Relaxed structures from a DFT study of these cases:
- interstitial Cu in Hf (P63/mmc)
- Cu on Hf's site in Hf (P63/mmc)
- dissolved Cu in Hf (P63/mmc)
- Cu migration by the interstitial mechanism in Hf (P63/mmc)
- Cu migration by the vacancy mechanism in Hf (P63/mmc)

They can include metastable forms and reference structures, such as a clean host or a free molecule. Learned potentials proposed many of the starting structures, and made any amorphous part.

The perfect supercell (Hf96), relaxed in r2SCAN:
96
Lattice="12.7944 0 0 -6.3972 11.0803 0 0 0 15.1403" pbc="T T T"
Hf -0.006 1.847 1.262
Hf 3.193 1.848 1.261
Hf 6.392 1.847 1.261
Hf 9.59 1.848 1.261
Hf -1.605 4.618 1.261
Hf 1.593 4.618 1.261
Hf 4.792 4.618 1.261
Hf 7.99 4.618 1.261
Hf -3.204 7.388 1.261
Hf -0.006 7.388 1.261
Hf 3.193 7.388 1.262
Hf 6.391 7.388 1.262
Hf -4.804 10.158 1.262
Hf -1.606 10.158 1.261
Hf 1.593 10.158 1.261
Hf 4.791 10.158 1.261
Hf 1.598 0.922 3.784
Hf 4.796 0.922 3.784
Hf 7.995 0.922 3.784
Hf 11.193 0.922 3.784
Hf -0.002 3.692 3.785
Hf 3.197 3.692 3.784
Hf 6.395 3.692 3.784
Hf 9.593 3.692 3.784
Hf -1.601 6.462 3.785
Hf 1.597 6.463 3.784
Hf 4.796 6.462 3.785
Hf 7.995 6.462 3.784
Hf -3.201 9.232 3.784
Hf -0.002 9.232 3.784
Hf 3.197 9.232 3.784
Hf 6.395 9.233 3.784
Hf -0.006 1.847 6.308
Hf 3.192 1.848 6.308
Hf 6.392 1.848 6.308
Hf 9.59 1.848 6.308
Hf -1.605 4.618 6.308
Hf 1.593 4.618 6.308
Hf 4.792 4.618 6.308
Hf 7.99 4.618 6.308
Hf -3.204 7.387 6.308
Hf -0.006 7.388 6.308
Hf 3.193 7.388 6.308
Hf 6.392 7.388 6.308
Hf -4.804 10.158 6.308
Hf -1.606 10.158 6.308
Hf 1.593 10.158 6.308
Hf 4.791 10.158 6.308
Hf 1.598 0.922 8.831
Hf 4.796 0.922 8.831
Hf 7.995 0.922 8.831
Hf 11.193 0.922 8.831
Hf -0.002 3.692 8.831
Hf 3.196 3.693 8.831
Hf 6.395 3.692 8.831
Hf 9.594 3.692 8.831
Hf -1.601 6.462 8.832
Hf 1.598 6.462 8.831
Hf 4.797 6.462 8.831
Hf 7.995 6.462 8.831
Hf -3.201 9.232 8.831
Hf -0.002 9.232 8.831
Hf 3.197 9.232 8.831
Hf 6.395 9.232 8.831
Hf -0.006 1.847 11.355
Hf 3.193 1.848 11.355
Hf 6.392 1.847 11.355
Hf 9.59 1.848 11.355
Hf -1.605 4.617 11.355
Hf 1.593 4.618 11.355
Hf 4.792 4.618 11.355
Hf 7.99 4.618 11.355
Hf -3.204 7.388 11.355
Hf -0.005 7.388 11.355
Hf 3.193 7.387 11.355
Hf 6.392 7.388 11.355
Hf -4.804 10.158 11.355
Hf -1.606 10.158 11.355
Hf 1.593 10.158 11.355
Hf 4.792 10.158 11.355
Hf 1.598 0.922 13.878
Hf 4.796 0.922 13.878
Hf 7.995 0.922 13.878
Hf 11.193 0.922 13.878
Hf -0.002 3.692 13.878
Hf 3.196 3.692 13.878
Hf 6.395 3.692 13.878
Hf 9.594 3.692 13.878
Hf -1.601 6.462 13.878
Hf 1.598 6.462 13.878
Hf 4.797 6.462 13.878
Hf 7.995 6.462 13.878
Hf -3.2 9.232 13.878
Hf -0.002 9.233 13.878
Hf 3.196 9.232 13.878
Hf 6.395 9.232 13.878
